Relaxed surfaces of ZnGaGeN3 (Cc)

Miller indices refer to the conventional cell with roughly a = 9.6 Å, b = 5.5 Å, c = 5.2 Å, beta = 90.0°. A slab's termination, or an adsorbate's site, needn't be the most stable one. Unless it was free, the lattice is the bulk crystal's, which may come from another functional.

A (110) slab (6 Ga, 6 Ge, 18 N and 6 Zn atoms), relaxed in r2SCAN with the first 12 atoms held:
36
Lattice="5.1675 0 0 -0.0039 5.5214 0 0 0 26.7691" pbc="T T F"
Zn 2.587 0.917 11.79
N 1.945 4.487 11.756
Ga 0.003 4.592 11.82
N 4.607 0.893 11.925
N 4.529 3.571 13.34
Ge 5.143 1.823 13.403
Ga 2.586 3.679 13.398
N 1.863 1.848 13.523
N 2.019 4.679 14.925
Ge 2.559 0.902 14.995
N 4.447 1.019 14.957
Zn 0 4.574 15.014
N 1.933 1.71 6.957
N 4.58 3.674 7.138
Ga 0.16 1.975 7.245
Zn 2.685 3.454 7.152
Ga 2.572 0.908 8.536
N 4.515 0.82 8.565
Ge 5.137 4.603 8.577
N 1.857 4.604 8.741
Zn 0.01 1.834 10.212
N 2.032 1.906 10.166
Ge 2.562 3.655 10.197
N 4.45 3.799 10.193
Zn 2.602 3.649 16.502
N 1.949 1.707 16.579
Ga 0.002 1.82 16.576
N 4.612 3.649 16.728
N 4.522 0.799 18.153
Ga 2.588 0.886 18.219
Ge 5.118 4.575 18.223
N 1.835 4.616 18.367
Ge 2.676 3.476 19.528
Zn 0.093 1.941 19.604
N 4.424 3.717 19.723
N 1.999 1.865 19.782

A (010) slab (8 Ga, 8 Ge, 24 N and 8 Zn atoms), relaxed in r2SCAN:
48
Lattice="5.1675 0 0 -0.0078 9.5595 0 0 0 23.3399" pbc="T T F"
N 4.453 6.434 7.032
N 4.527 3.078 7.067
N 4.597 0.043 7.168
Ga 2.739 3.206 7.331
Zn 2.696 9.55 7.325
Ge 2.748 6.365 7.351
N 1.962 4.823 7.836
Zn 5.153 4.772 7.848
Ge 5.109 1.591 7.914
Ga 5.139 7.974 7.904
N 1.908 7.855 7.989
N 1.845 1.666 8.07
N 4.441 1.664 9.749
N 4.514 7.861 9.822
Ge 2.563 1.589 9.862
Zn 2.576 4.777 9.877
N 4.585 4.824 9.915
Ga 2.582 7.982 9.873
N 1.997 0.049 10.647
Zn 5.147 0.001 10.739
Ga 5.143 3.197 10.731
Ge 5.114 6.369 10.723
N 1.924 3.077 10.756
N 1.841 6.446 10.841
N 4.425 6.446 12.499
Zn 2.563 0.001 12.601
N 4.508 3.077 12.584
Ga 2.56 3.197 12.609
Ge 2.53 6.369 12.617
N 4.581 0.049 12.693
N 2.002 4.824 13.425
Ge 5.147 1.589 13.478
Zn 5.16 4.777 13.463
N 1.93 7.861 13.518
Ga -0.002 7.982 13.467
N 1.857 1.664 13.591
N 4.429 1.666 15.27
Ge 2.525 1.591 15.425
N 4.492 7.855 15.35
Ga 2.555 7.974 15.436
Zn 2.569 4.772 15.492
N 4.546 4.823 15.504
Ga 0.156 3.206 16.009
Ge 0.164 6.365 15.989
Zn 0.112 9.55 16.015
N 2.013 0.043 16.172
N 1.943 3.078 16.273
N 1.869 6.434 16.308

A (100) slab (6 Ga, 6 Ge, 18 N and 6 Zn atoms), relaxed in r2SCAN with the first 12 atoms held:
36
Lattice="5.1675 0 0 0 5.5282 0 0 0 26.6961" pbc="T T F"
Zn 0.004 0.902 11.75
Zn 2.587 4.626 11.75
N 2.023 1.031 11.797
N 4.607 4.497 11.797
Ge 2.559 1.844 13.342
Ge 5.143 3.684 13.342
N 4.447 1.936 13.423
N 1.863 3.592 13.423
N 1.945 0.915 14.824
N 4.529 4.613 14.824
Ga 0.003 0.912 14.946
Ga 2.586 4.616 14.946
N 4.581 1.722 7.009
N 1.997 3.806 7.009
Zn 2.711 2.033 7.118
Zn 0.127 3.496 7.118
Ge 5.133 0.911 8.512
Ge 2.549 4.617 8.512
N 1.86 0.838 8.647
N 4.444 4.69 8.647
N 4.539 1.829 10.08
Ga 2.594 1.866 10.144
Ga 0.01 3.662 10.144
N 1.955 3.699 10.08
Zn 2.592 1.871 16.464
Zn 0.008 3.657 16.464
N 4.607 1.727 16.613
N 2.023 3.801 16.613
Ge 5.128 0.92 18.159
Ge 2.544 4.608 18.159
N 1.841 0.812 18.258
N 4.425 4.716 18.258
Ga 2.66 1.968 19.522
Ga 0.076 3.56 19.522
N 4.505 1.849 19.653
N 1.921 3.679 19.653

A (310) slab (8 Ga, 8 Ge, 24 N and 8 Zn atoms), relaxed in r2SCAN with the first 24 atoms held:
48
Lattice="5.1675 0 0 -0.0039 9.5712 0 0 0 23.3324" pbc="T T F"
N 1.945 4.714 9.731
Ge 5.143 1.583 9.825
Ga 0.003 4.772 9.839
Zn 0 7.949 9.835
N 2.019 8.084 9.811
N 1.863 1.544 9.941
N 4.529 3.128 10.645
Ga 2.586 3.192 10.749
Zn 2.583 6.386 10.736
Ge 2.555 9.56 10.743
N 4.447 0.109 10.769
N 4.603 6.297 10.841
N 1.941 9.495 12.491
Zn 0 3.16 12.595
N 2.019 3.295 12.572
Ge 5.139 6.365 12.586
Ga -0.001 9.554 12.599
N 1.86 6.326 12.702
N 4.525 7.91 13.405
Zn 2.583 1.596 13.496
Ge 2.555 4.771 13.504
N 4.443 4.891 13.529
Ga 2.582 7.974 13.51
N 4.603 1.508 13.602
N 2.03 3.322 6.948
N 1.965 9.509 6.901
Ga 0.216 0.011 7.281
Zn 0.176 3.155 7.264
N 1.837 6.348 7.283
Ge 0.084 6.394 7.388
Zn 2.616 1.613 7.655
N 4.48 7.952 7.803
Ge 2.512 4.72 7.921
Ga 2.545 8.061 7.909
N 4.417 4.886 7.958
N 4.58 1.525 8.051
N 1.905 4.718 15.274
Ge 5.095 1.582 15.392
N 1.958 8.066 15.37
Ga 5.129 4.844 15.495
N 1.815 1.544 15.564
Zn 5.143 7.87 15.565
Ga 2.696 3.186 15.984
Ge 2.702 9.56 15.975
N 4.508 3.129 16.138
Zn 2.768 6.382 16.131
N 4.434 0.084 16.225
N 4.602 6.292 16.487
